Relaxed structures from a DFT study of HCOOH adsorbed on TiN(111), with a full layer of NH in the places of the next N

They can include metastable forms and reference structures, such as a clean host or a free molecule. Learned potentials proposed many of the starting structures, and made any amorphous part.

A slab (CH14N48O14Ti48), relaxed in r2SCAN+rVV10 with the first 48 atoms held:
125
Lattice="10.3475 0 0 -5.1737 8.9612 0 0 0 27" pbc="T T F"
O 1.725 0 5
O 6.898 0 5
O -0.862 1.494 5
O 4.311 1.494 5
O 1.725 2.987 5
O 6.898 2.987 5
O -0.862 4.481 5
O 4.311 4.481 5
O -3.449 5.974 5
O 1.725 5.974 5
O -0.862 7.468 5
O 4.311 7.468 5
Ti 3.449 0 5.95
Ti 8.623 0 5.95
Ti 0.862 1.494 5.95
Ti 6.036 1.494 5.95
Ti -1.725 2.987 5.95
Ti 3.449 2.987 5.95
Ti 0.862 4.481 5.95
Ti 6.036 4.481 5.95
Ti -1.725 5.974 5.95
Ti 3.449 5.974 5.95
Ti -4.311 7.468 5.95
Ti 0.862 7.468 5.95
N 0 0 7.17
N 5.174 0 7.17
N 2.587 1.494 7.17
N 7.761 1.494 7.17
N 0 2.987 7.17
N 5.174 2.987 7.17
N -2.587 4.481 7.17
N 2.587 4.481 7.17
N 0 5.974 7.17
N 5.174 5.974 7.17
N -2.587 7.468 7.17
N 2.587 7.468 7.17
Ti 1.725 0 8.389
Ti 6.898 0 8.389
Ti -0.862 1.494 8.389
Ti 4.311 1.494 8.389
Ti 1.725 2.987 8.389
Ti 6.898 2.987 8.389
Ti -0.862 4.481 8.389
Ti 4.311 4.481 8.389
Ti -3.449 5.974 8.389
Ti 1.725 5.974 8.389
Ti -0.862 7.468 8.389
Ti 4.311 7.468 8.389
N 8.623 -0.001 9.608
N 0.863 1.493 9.609
N 6.035 1.494 9.609
N -1.725 2.988 9.609
N 3.45 2.987 9.611
N 0.864 4.482 9.609
N 6.036 4.481 9.612
N -1.725 5.975 9.612
N 3.45 5.974 9.612
N -4.311 7.468 9.613
N 0.862 7.467 9.612
N -1.725 8.96 9.612
Ti -0.003 0.006 10.834
Ti 5.174 0.003 10.835
Ti 2.586 1.494 10.834
Ti 7.759 1.491 10.826
Ti 0.004 2.989 10.827
Ti 5.174 2.985 10.836
Ti -2.588 4.484 10.835
Ti 2.586 4.482 10.834
Ti 0.003 5.974 10.835
Ti 5.178 5.972 10.843
Ti -2.585 7.464 10.845
Ti 2.589 7.47 10.833
N -0.863 1.496 12.045
N 6.893 2.988 12.044
N -0.86 4.486 12.044
N 1.724 0.002 12.051
N 6.899 0.001 12.052
N 4.312 1.495 12.052
N 1.725 2.988 12.052
N 4.315 4.479 12.054
N -3.446 5.97 12.066
N 1.724 5.974 12.052
N -0.862 7.464 12.055
N 4.31 7.47 12.05
Ti -1.715 2.979 13.235
Ti 3.455 0.012 13.28
Ti 8.623 0.002 13.287
Ti 0.868 1.498 13.288
Ti 6.046 1.498 13.287
Ti 3.459 2.995 13.286
Ti 0.86 4.477 13.287
Ti 6.04 4.488 13.304
Ti -1.726 5.977 13.307
Ti 3.443 5.98 13.28
Ti -4.312 7.477 13.285
Ti 0.857 7.467 13.286
N -0.001 0.003 14.357
N 5.175 0.002 14.354
N 2.589 1.495 14.355
N 7.766 1.502 14.35
N -0.008 2.988 14.35
N 5.179 2.987 14.363
N -2.592 4.489 14.384
N 2.586 4.482 14.353
N 0 5.97 14.363
N 5.164 5.98 14.352
N -2.586 7.479 14.354
N 2.587 7.468 14.355
H 7.995 4.017 15.258
H 5.177 0 15.368
H 10.335 0 15.372
H 2.582 1.496 15.37
H 7.785 1.525 15.365
H -0.054 2.972 15.364
H 5.194 2.966 15.378
H 2.572 4.472 15.367
H 0.001 5.942 15.378
H 5.092 6.003 15.364
H 2.576 7.468 15.369
H -2.585 7.552 15.366
H -3.153 5.464 15.832
O 7.012 5.748 16.78
O 8.006 3.79 17.31
C 7.455 4.822 17.614
H 7.256 5.115 18.656

A slab (CH14N48O14Ti48), relaxed in r2SCAN+rVV10 with the first 48 atoms held:
125
Lattice="10.3475 0 0 -5.1737 8.9612 0 0 0 27" pbc="T T F"
O 1.725 0 5
O 6.898 0 5
O -0.862 1.494 5
O 4.311 1.494 5
O 1.725 2.987 5
O 6.898 2.987 5
O -0.862 4.481 5
O 4.311 4.481 5
O -3.449 5.974 5
O 1.725 5.974 5
O -0.862 7.468 5
O 4.311 7.468 5
Ti 3.449 0 5.95
Ti 8.623 0 5.95
Ti 0.862 1.494 5.95
Ti 6.036 1.494 5.95
Ti -1.725 2.987 5.95
Ti 3.449 2.987 5.95
Ti 0.862 4.481 5.95
Ti 6.036 4.481 5.95
Ti -1.725 5.974 5.95
Ti 3.449 5.974 5.95
Ti -4.311 7.468 5.95
Ti 0.862 7.468 5.95
N 0 0 7.17
N 5.174 0 7.17
N 2.587 1.494 7.17
N 7.761 1.494 7.17
N 0 2.987 7.17
N 5.174 2.987 7.17
N -2.587 4.481 7.17
N 2.587 4.481 7.17
N 0 5.974 7.17
N 5.174 5.974 7.17
N -2.587 7.468 7.17
N 2.587 7.468 7.17
Ti 1.725 0 8.389
Ti 6.898 0 8.389
Ti -0.862 1.494 8.389
Ti 4.311 1.494 8.389
Ti 1.725 2.987 8.389
Ti 6.898 2.987 8.389
Ti -0.862 4.481 8.389
Ti 4.311 4.481 8.389
Ti -3.449 5.974 8.389
Ti 1.725 5.974 8.389
Ti -0.862 7.468 8.389
Ti 4.311 7.468 8.389
N 3.45 0.001 9.609
N 8.623 0.001 9.612
N 0.862 1.495 9.611
N 6.037 1.494 9.612
N -1.724 2.987 9.613
N 3.449 2.987 9.612
N 0.862 4.48 9.612
N 6.036 4.48 9.608
N -1.724 5.974 9.609
N 3.448 5.974 9.61
N -4.312 7.468 9.609
N 0.863 7.468 9.611
Ti -0.001 0.004 10.835
Ti 5.172 0.002 10.834
Ti 2.591 1.493 10.835
Ti 7.764 1.491 10.843
Ti 0.001 2.984 10.844
Ti 5.176 2.99 10.833
Ti -2.59 4.487 10.834
Ti 2.587 4.483 10.835
Ti -0.001 5.975 10.834
Ti 5.172 5.972 10.826
Ti -2.583 7.469 10.826
Ti 2.587 7.465 10.836
N 1.727 0.005 12.044
N -3.45 5.976 12.045
N 4.306 7.468 12.045
N -0.86 1.489 12.066
N 4.311 1.494 12.052
N 1.725 2.984 12.054
N 6.897 2.989 12.05
N -0.863 4.483 12.051
N 4.312 4.481 12.052
N 1.725 5.975 12.052
N -0.862 7.469 12.052
N 1.728 8.96 12.054
Ti -4.303 7.459 13.235
Ti 8.628 0.007 13.307
Ti 0.861 1.498 13.304
Ti 6.03 1.499 13.28
Ti -1.725 2.996 13.285
Ti 3.443 2.986 13.286
Ti 0.868 4.493 13.28
Ti 6.035 4.482 13.288
Ti -1.72 5.979 13.288
Ti 3.459 5.979 13.287
Ti 0.872 7.476 13.286
Ti -1.728 8.958 13.287
N -0.005 0.009 14.384
N 5.173 0.002 14.353
N 2.586 1.49 14.363
N 7.751 1.499 14.353
N 0.001 2.999 14.353
N 5.173 2.987 14.355
N -2.587 4.483 14.358
N 2.587 4.482 14.354
N 0.001 5.976 14.355
N 5.178 5.982 14.351
N -2.596 7.469 14.351
N 2.591 7.467 14.363
H -4.915 8.513 15.258
H 2.585 1.46 15.378
H 7.675 1.525 15.364
H 5.161 2.985 15.369
H 0.004 3.069 15.365
H 2.59 4.479 15.368
H 7.75 4.481 15.372
H -0.008 5.977 15.37
H 5.2 6.006 15.366
H 2.603 7.445 15.378
H -2.643 7.454 15.365
H -0.016 8.952 15.367
H 9.774 0.982 15.835
O 9.607 1.273 16.783
O -4.806 8.337 17.311
C -0.222 0.386 17.617
H -0.397 0.689 18.661

A slab (CH14N48O14Ti48), relaxed in r2SCAN+rVV10 with the first 48 atoms held:
125
Lattice="10.3475 0 0 -5.1737 8.9612 0 0 0 27" pbc="T T F"
O 1.725 0 5
O 6.898 0 5
O -0.862 1.494 5
O 4.311 1.494 5
O 1.725 2.987 5
O 6.898 2.987 5
O -0.862 4.481 5
O 4.311 4.481 5
O -3.449 5.974 5
O 1.725 5.974 5
O -0.862 7.468 5
O 4.311 7.468 5
Ti 3.449 0 5.95
Ti 8.623 0 5.95
Ti 0.862 1.494 5.95
Ti 6.036 1.494 5.95
Ti -1.725 2.987 5.95
Ti 3.449 2.987 5.95
Ti 0.862 4.481 5.95
Ti 6.036 4.481 5.95
Ti -1.725 5.974 5.95
Ti 3.449 5.974 5.95
Ti -4.311 7.468 5.95
Ti 0.862 7.468 5.95
N 0 0 7.17
N 5.174 0 7.17
N 2.587 1.494 7.17
N 7.761 1.494 7.17
N 0 2.987 7.17
N 5.174 2.987 7.17
N -2.587 4.481 7.17
N 2.587 4.481 7.17
N 0 5.974 7.17
N 5.174 5.974 7.17
N -2.587 7.468 7.17
N 2.587 7.468 7.17
Ti 1.725 0 8.389
Ti 6.898 0 8.389
Ti -0.862 1.494 8.389
Ti 4.311 1.494 8.389
Ti 1.725 2.987 8.389
Ti 6.898 2.987 8.389
Ti -0.862 4.481 8.389
Ti 4.311 4.481 8.389
Ti -3.449 5.974 8.389
Ti 1.725 5.974 8.389
Ti -0.862 7.468 8.389
Ti 4.311 7.468 8.389
N 3.449 0 9.613
N 8.623 0 9.609
N 0.864 1.494 9.611
N 6.035 1.494 9.609
N -1.724 2.989 9.609
N 3.449 2.986 9.612
N 0.862 4.48 9.612
N 6.036 4.482 9.611
N -1.725 5.975 9.612
N 3.45 5.973 9.609
N -4.311 7.468 9.612
N 0.861 7.468 9.608
Ti 0.004 0.001 10.835
Ti 5.181 0.001 10.834
Ti 2.583 1.493 10.845
Ti 7.76 1.498 10.827
Ti -0.002 2.99 10.835
Ti 5.175 2.987 10.834
Ti -2.585 4.48 10.834
Ti 2.589 4.482 10.835
Ti 0.001 5.977 10.833
Ti 5.171 5.973 10.836
Ti -2.591 7.47 10.844
Ti 2.585 7.465 10.826
N 6.9 0.001 12.045
N -0.859 1.498 12.044
N 4.314 7.464 12.044
N 1.72 0 12.066
N 4.314 1.494 12.051
N 1.721 2.985 12.055
N 6.899 2.987 12.052
N -0.862 4.48 12.052
N 4.312 4.482 12.052
N 1.725 5.975 12.052
N 6.895 5.976 12.054
N -0.86 7.468 12.051
Ti 8.611 0.003 13.235
Ti 3.457 0.004 13.285
Ti 0.866 1.494 13.305
Ti 6.038 1.501 13.288
Ti 3.457 2.998 13.28
Ti 8.621 2.983 13.287
Ti 0.864 4.476 13.286
Ti 6.038 4.493 13.286
Ti -1.717 5.972 13.28
Ti 3.448 5.985 13.287
Ti -4.308 7.475 13.306
Ti 0.864 7.468 13.288
N 0.01 0 14.383
N 5.176 0.001 14.358
N 2.596 1.501 14.353
N 7.766 1.487 14.35
N -0.003 2.985 14.364
N 5.174 2.989 14.355
N -2.585 4.481 14.353
N 2.588 4.482 14.353
N 0 5.974 14.355
N 5.171 5.978 14.363
N -2.577 7.462 14.353
N 2.592 7.476 14.351
H 4.657 8.951 15.259
H 7.776 1.437 15.365
H 2.659 1.541 15.365
H -0.028 2.97 15.378
H 5.179 2.982 15.37
H 2.584 4.483 15.368
H 7.76 4.463 15.367
H 0.005 5.963 15.37
H 5.145 5.978 15.378
H -2.519 7.411 15.365
H 2.602 7.506 15.366
H 0.005 8.952 15.372
H 1.14 0.004 15.836
O 1.474 0.005 16.785
O 4.451 8.935 17.311
C -4.728 8.948 17.618
H -4.378 8.947 18.661

A slab (CH14N48O14Ti48), relaxed in r2SCAN+rVV10 with the first 48 atoms held:
125
Lattice="10.3475 0 0 -5.1737 8.9612 0 0 0 27" pbc="T T F"
O 1.725 0 5
O 6.898 0 5
O -0.862 1.494 5
O 4.311 1.494 5
O 1.725 2.987 5
O 6.898 2.987 5
O -0.862 4.481 5
O 4.311 4.481 5
O -3.449 5.974 5
O 1.725 5.974 5
O -0.862 7.468 5
O 4.311 7.468 5
Ti 3.449 0 5.95
Ti 8.623 0 5.95
Ti 0.862 1.494 5.95
Ti 6.036 1.494 5.95
Ti -1.725 2.987 5.95
Ti 3.449 2.987 5.95
Ti 0.862 4.481 5.95
Ti 6.036 4.481 5.95
Ti -1.725 5.974 5.95
Ti 3.449 5.974 5.95
Ti -4.311 7.468 5.95
Ti 0.862 7.468 5.95
N 0 0 7.17
N 5.174 0 7.17
N 2.587 1.494 7.17
N 7.761 1.494 7.17
N 0 2.987 7.17
N 5.174 2.987 7.17
N -2.587 4.481 7.17
N 2.587 4.481 7.17
N 0 5.974 7.17
N 5.174 5.974 7.17
N -2.587 7.468 7.17
N 2.587 7.468 7.17
Ti 1.725 0 8.389
Ti 6.898 0 8.389
Ti -0.862 1.494 8.389
Ti 4.311 1.494 8.389
Ti 1.725 2.987 8.389
Ti 6.898 2.987 8.389
Ti -0.862 4.481 8.389
Ti 4.311 4.481 8.389
Ti -3.449 5.974 8.389
Ti 1.725 5.974 8.389
Ti -0.862 7.468 8.389
Ti 4.311 7.468 8.389
N 8.623 0.001 9.611
N 0.862 1.492 9.613
N 6.036 1.494 9.61
N -1.724 2.987 9.61
N 3.449 2.986 9.609
N 0.862 4.481 9.61
N 6.037 4.481 9.61
N -1.724 5.975 9.611
N 3.449 5.975 9.61
N -4.311 7.469 9.611
N 0.862 7.468 9.61
N -1.725 8.96 9.613
Ti 5.175 0 10.834
Ti 2.589 1.497 10.835
Ti 7.761 1.497 10.835
Ti -0.001 2.989 10.834
Ti 5.171 2.985 10.828
Ti -2.587 4.482 10.837
Ti 2.586 4.477 10.828
Ti 0.003 5.976 10.835
Ti 5.176 5.978 10.833
Ti -2.588 7.467 10.841
Ti 2.588 7.469 10.836
Ti -5.174 8.96 10.84
N 6.899 2.987 12.048
N 4.311 4.479 12.039
N 1.724 5.975 12.047
N 6.897 0.002 12.052
N -0.862 1.495 12.052
N 4.311 1.496 12.052
N 1.726 2.988 12.052
N -0.86 4.481 12.052
N -3.45 5.978 12.056
N -0.861 7.469 12.052
N 4.315 7.47 12.055
N -3.454 8.952 12.059
Ti 3.448 0.006 13.283
Ti 8.621 0.005 13.287
Ti 0.868 1.495 13.281
Ti 6.036 1.506 13.285
Ti -1.713 2.99 13.291
Ti 3.455 2.999 13.289
Ti 0.873 4.487 13.285
Ti 6.052 4.481 13.261
Ti -1.719 5.975 13.286
Ti 3.441 5.989 13.257
Ti 0.859 7.479 13.29
Ti 6.029 7.456 13.318
N 0 0.005 14.36
N 5.171 0.005 14.356
N 2.589 1.497 14.352
N 7.762 1.497 14.357
N 0.005 2.987 14.356
N 5.175 3.001 14.357
N -2.582 4.478 14.351
N 2.597 4.489 14.356
N 0.002 5.977 14.357
N 5.173 5.971 14.383
N -2.583 7.47 14.36
N 2.582 7.47 14.351
H 4.891 5.523 15.255
H 5.167 0.009 15.37
H -0.016 0.069 15.372
H 2.587 1.496 15.367
H 7.746 1.49 15.371
H 0.013 2.986 15.37
H 5.164 3.011 15.372
H 2.615 4.492 15.371
H 7.724 4.47 15.365
H 0.006 5.96 15.371
H 2.596 7.424 15.364
H -2.522 7.486 15.373
H 5.712 6.915 15.904
O 5.857 7.178 16.863
O 4.667 5.31 17.303
C 5.278 6.292 17.657
H 5.424 6.565 18.713

A slab (CH14N48O14Ti48), relaxed in r2SCAN+rVV10 with the first 48 atoms held:
125
Lattice="10.3475 0 0 -5.1737 8.9612 0 0 0 27" pbc="T T F"
O 1.725 0 5
O 6.898 0 5
O -0.862 1.494 5
O 4.311 1.494 5
O 1.725 2.987 5
O 6.898 2.987 5
O -0.862 4.481 5
O 4.311 4.481 5
O -3.449 5.974 5
O 1.725 5.974 5
O -0.862 7.468 5
O 4.311 7.468 5
Ti 3.449 0 5.95
Ti 8.623 0 5.95
Ti 0.862 1.494 5.95
Ti 6.036 1.494 5.95
Ti -1.725 2.987 5.95
Ti 3.449 2.987 5.95
Ti 0.862 4.481 5.95
Ti 6.036 4.481 5.95
Ti -1.725 5.974 5.95
Ti 3.449 5.974 5.95
Ti -4.311 7.468 5.95
Ti 0.862 7.468 5.95
N 0 0 7.17
N 5.174 0 7.17
N 2.587 1.494 7.17
N 7.761 1.494 7.17
N 0 2.987 7.17
N 5.174 2.987 7.17
N -2.587 4.481 7.17
N 2.587 4.481 7.17
N 0 5.974 7.17
N 5.174 5.974 7.17
N -2.587 7.468 7.17
N 2.587 7.468 7.17
Ti 1.725 0 8.389
Ti 6.898 0 8.389
Ti -0.862 1.494 8.389
Ti 4.311 1.494 8.389
Ti 1.725 2.987 8.389
Ti 6.898 2.987 8.389
Ti -0.862 4.481 8.389
Ti 4.311 4.481 8.389
Ti -3.449 5.974 8.389
Ti 1.725 5.974 8.389
Ti -0.862 7.468 8.389
Ti 4.311 7.468 8.389
N 3.449 0 9.609
N 8.623 0.001 9.61
N 0.862 1.495 9.61
N 6.037 1.494 9.61
N -1.724 2.988 9.612
N 3.449 2.988 9.61
N 0.862 4.481 9.612
N 6.037 4.481 9.611
N -1.724 5.973 9.612
N 3.449 5.974 9.61
N -4.311 7.467 9.609
N 0.862 7.467 9.611
Ti 5.174 0.003 10.831
Ti 2.589 1.494 10.829
Ti 7.759 1.492 10.836
Ti -0.002 2.991 10.841
Ti 5.172 2.988 10.832
Ti -2.584 4.481 10.843
Ti 2.591 4.482 10.835
Ti -0.001 5.972 10.842
Ti 5.174 5.976 10.833
Ti -2.588 7.471 10.833
Ti 2.588 7.469 10.833
Ti -5.173 8.96 10.83
N 6.899 0.003 12.049
N 9.483 1.494 12.05
N 1.726 2.99 12.047
N -0.865 7.469 12.049
N -3.448 8.96 12.048
N 4.311 1.494 12.05
N 6.901 2.986 12.053
N -0.862 4.48 12.067
N 4.31 4.481 12.05
N -3.448 5.976 12.051
N 1.726 5.972 12.052
N 4.312 7.468 12.051
Ti 3.455 0.001 13.286
Ti 8.632 0.006 13.284
Ti 0.87 1.488 13.263
Ti 6.04 1.502 13.285
Ti -1.716 2.993 13.308
Ti 3.445 2.987 13.282
Ti 0.86 4.487 13.303
Ti 6.026 4.482 13.27
Ti -1.722 5.977 13.296
Ti 3.445 5.977 13.287
Ti -4.309 7.464 13.286
Ti 0.872 7.483 13.266
N 0.004 0.001 14.352
N 5.177 -0.001 14.354
N 2.584 1.494 14.353
N 7.762 1.493 14.361
N 0.006 2.976 14.352
N 5.173 2.989 14.354
N 2.585 4.479 14.364
N 7.754 4.481 14.362
N 0.005 5.986 14.354
N 5.174 5.971 14.355
N -2.585 7.467 14.362
N 2.587 7.471 14.353
H 0.139 2.822 15.347
H 0.013 0.006 15.366
H 2.559 1.493 15.367
H 7.757 1.468 15.376
H 5.146 2.976 15.368
H 2.581 4.438 15.378
H 7.583 4.489 15.361
H 5.156 5.965 15.37
H 0.039 6.163 15.351
H -2.595 7.478 15.377
H 2.582 7.47 15.368
H -0.006 8.96 15.369
H -0.909 4.412 16.336
C -0.198 4.429 17.173
O 0.541 3.532 17.479
O -0.249 5.615 17.807
H 0.411 5.585 18.517

A slab (CH14N48O14Ti48), relaxed in rev-vdW-DF2 with the first 48 atoms held:
125
Lattice="10.362 0 0 -5.181 8.9737 0 0 0 27.0378" pbc="T T F"
O 1.727 0 5.007
O 6.908 0 5.007
O -0.863 1.496 5.007
O 4.317 1.496 5.007
O 1.727 2.991 5.007
O 6.908 2.991 5.007
O -0.863 4.487 5.007
O 4.317 4.487 5.007
O -3.454 5.982 5.007
O 1.727 5.982 5.007
O -0.863 7.479 5.007
O 4.317 7.479 5.007
Ti 3.454 0 5.958
Ti 8.635 0 5.958
Ti 0.863 1.496 5.958
Ti 6.045 1.496 5.958
Ti -1.727 2.991 5.958
Ti 3.454 2.991 5.958
Ti 0.863 4.487 5.958
Ti 6.045 4.487 5.958
Ti -1.727 5.982 5.958
Ti 3.454 5.982 5.958
Ti -4.317 7.479 5.958
Ti 0.863 7.479 5.958
N 0 0 7.18
N 5.181 0 7.18
N 2.591 1.496 7.18
N 7.772 1.496 7.18
N 0 2.991 7.18
N 5.181 2.991 7.18
N -2.591 4.487 7.18
N 2.591 4.487 7.18
N 0 5.982 7.18
N 5.181 5.982 7.18
N -2.591 7.479 7.18
N 2.591 7.479 7.18
Ti 1.727 0 8.401
Ti 6.908 0 8.401
Ti -0.863 1.496 8.401
Ti 4.317 1.496 8.401
Ti 1.727 2.991 8.401
Ti 6.908 2.991 8.401
Ti -0.863 4.487 8.401
Ti 4.317 4.487 8.401
Ti -3.454 5.982 8.401
Ti 1.727 5.982 8.401
Ti -0.863 7.479 8.401
Ti 4.317 7.479 8.401
N 3.455 0.002 9.623
N 8.635 0.001 9.625
N 0.863 1.497 9.625
N 6.046 1.496 9.625
N -1.727 2.991 9.626
N 3.454 2.991 9.625
N 0.863 4.486 9.625
N 6.045 4.486 9.621
N -1.726 5.982 9.622
N 3.453 5.983 9.623
N -4.318 7.479 9.622
N 0.865 7.479 9.624
Ti 5.18 0.002 10.849
Ti 5.183 2.994 10.848
Ti -2.593 4.494 10.849
Ti 2.591 4.49 10.85
Ti -0.001 5.984 10.849
Ti 5.179 5.981 10.842
Ti -2.586 7.48 10.843
Ti -0.001 0.004 10.852
Ti 2.594 1.496 10.851
Ti 7.775 1.494 10.859
Ti 0.001 2.989 10.86
Ti 2.591 7.476 10.852
N 1.729 0.006 12.062
N -0.861 1.492 12.083
N 4.316 1.496 12.067
N 1.727 2.987 12.071
N 6.907 2.994 12.066
N -0.864 4.489 12.066
N 4.317 4.487 12.067
N -3.455 5.985 12.061
N 1.728 5.984 12.068
N -0.863 7.479 12.067
N 4.312 7.48 12.061
N 1.731 8.973 12.07
Ti 8.639 0.007 13.323
Ti 0.861 1.498 13.324
Ti 6.037 1.501 13.294
Ti -1.728 3 13.3
Ti 3.447 2.991 13.3
Ti 0.869 4.499 13.294
Ti 6.044 4.487 13.302
Ti -1.722 5.986 13.301
Ti 3.464 5.987 13.301
Ti -4.309 7.468 13.252
Ti 0.872 7.486 13.301
Ti -1.731 8.97 13.302
N 5.18 0.002 14.379
N 10.355 0.009 14.413
N 2.59 1.492 14.39
N 7.759 1.502 14.378
N 0.001 3.005 14.379
N 5.18 2.991 14.38
N -2.591 4.489 14.383
N 2.591 4.489 14.379
N 0.002 5.984 14.381
N 5.186 5.99 14.376
N -2.599 7.478 14.376
N 2.595 7.478 14.389
H 5.43 8.51 15.293
H 2.595 1.468 15.414
H 7.681 1.53 15.398
H 5.169 2.991 15.404
H 0.005 3.081 15.399
H 2.594 4.489 15.403
H 7.762 4.488 15.407
H -0.006 5.986 15.405
H 5.205 6.01 15.4
H -2.638 7.46 15.4
H 2.604 7.454 15.413
H -0.014 8.967 15.403
H 9.79 0.982 15.868
O 9.608 1.28 16.825
O 5.47 8.309 17.374
C 10.08 0.367 17.673
H 9.882 0.672 18.721

A slab (CH14N48O14Ti48), relaxed in vdW-DF2 with the first 48 atoms held:
125
Lattice="10.6041 0 0 -5.3021 9.1834 0 0 0 27.6696" pbc="T T F"
O 1.768 0 5.124
O 7.069 0 5.124
O -0.883 1.531 5.124
O 4.418 1.531 5.124
O 1.768 3.061 5.124
O 7.069 3.061 5.124
O -0.883 4.592 5.124
O 4.418 4.592 5.124
O -3.535 6.122 5.124
O 1.768 6.122 5.124
O -0.883 7.653 5.124
O 4.418 7.653 5.124
Ti 3.534 0 6.098
Ti 8.837 0 6.098
Ti 0.883 1.531 6.098
Ti 6.186 1.531 6.098
Ti -1.768 3.061 6.098
Ti 3.534 3.061 6.098
Ti 0.883 4.592 6.098
Ti 6.186 4.592 6.098
Ti -1.768 6.122 6.098
Ti 3.534 6.122 6.098
Ti -4.418 7.653 6.098
Ti 0.883 7.653 6.098
N 0 0 7.348
N 5.302 0 7.348
N 2.651 1.531 7.348
N 7.953 1.531 7.348
N 0 3.061 7.348
N 5.302 3.061 7.348
N -2.651 4.592 7.348
N 2.651 4.592 7.348
N 0 6.122 7.348
N 5.302 6.122 7.348
N -2.651 7.653 7.348
N 2.651 7.653 7.348
Ti 1.768 0 8.597
Ti 7.069 0 8.597
Ti -0.883 1.531 8.597
Ti 4.418 1.531 8.597
Ti 1.768 3.061 8.597
Ti 7.069 3.061 8.597
Ti -0.883 4.592 8.597
Ti 4.418 4.592 8.597
Ti -3.535 6.122 8.597
Ti 1.768 6.122 8.597
Ti -0.883 7.653 8.597
Ti 4.418 7.653 8.597
N 3.536 0.002 9.846
N 8.837 0.001 9.849
N 0.883 1.532 9.849
N 6.187 1.531 9.848
N 3.535 3.061 9.848
N 0.883 4.591 9.848
N 6.186 4.591 9.845
N -1.767 6.122 9.845
N 3.534 6.123 9.846
N -4.419 7.654 9.846
N 0.885 7.654 9.848
N -1.767 3.061 9.85
Ti -0.002 0.005 11.106
Ti 5.3 0.003 11.1
Ti 2.655 1.53 11.104
Ti 7.957 1.528 11.113
Ti 0.003 3.058 11.113
Ti 5.305 3.064 11.1
Ti -2.654 4.599 11.102
Ti 2.652 4.595 11.101
Ti -0.001 6.123 11.101
Ti 5.301 6.119 11.093
Ti -2.645 7.655 11.093
Ti 2.652 7.651 11.106
N 1.77 0.004 12.34
N 4.418 1.531 12.345
N 1.768 3.058 12.348
N 7.068 3.064 12.345
N -0.885 4.594 12.345
N 4.419 4.593 12.345
N -3.534 6.123 12.34
N 1.768 6.123 12.345
N -0.884 7.654 12.345
N 4.414 7.653 12.341
N 1.77 9.182 12.349
N -0.881 1.527 12.364
Ti 8.845 0.009 13.646
Ti 0.879 1.534 13.639
Ti 6.176 1.534 13.605
Ti -1.768 3.069 13.614
Ti 3.527 3.061 13.613
Ti 0.891 4.606 13.606
Ti 6.185 4.59 13.62
Ti -1.761 6.125 13.62
Ti 3.546 6.127 13.618
Ti -4.41 7.642 13.565
Ti 0.892 7.663 13.612
Ti -1.772 9.179 13.618
N 0 0.002 14.712
N 5.3 0.002 14.691
N 2.649 1.526 14.702
N 7.942 1.536 14.696
N 0.002 3.074 14.694
N 5.301 3.06 14.693
N -2.652 4.593 14.697
N 2.651 4.594 14.692
N 0.002 6.124 14.693
N 5.306 6.127 14.688
N -2.657 7.653 14.689
N 2.655 7.652 14.703
H 2.662 1.508 15.722
H 7.838 1.569 15.709
H 5.29 3.058 15.713
H 0.018 3.171 15.708
H 2.655 4.593 15.711
H 7.947 4.594 15.717
H -0.002 6.129 15.713
H 5.326 6.149 15.708
H -2.696 7.647 15.708
H 2.651 7.628 15.722
H -5.096 8.864 15.658
H -0.012 9.178 15.711
H 9.915 1.177 16.418
O -0.837 1.46 17.357
O -4.901 8.787 17.878
C -0.23 0.59 18.201
H -0.392 0.909 19.238
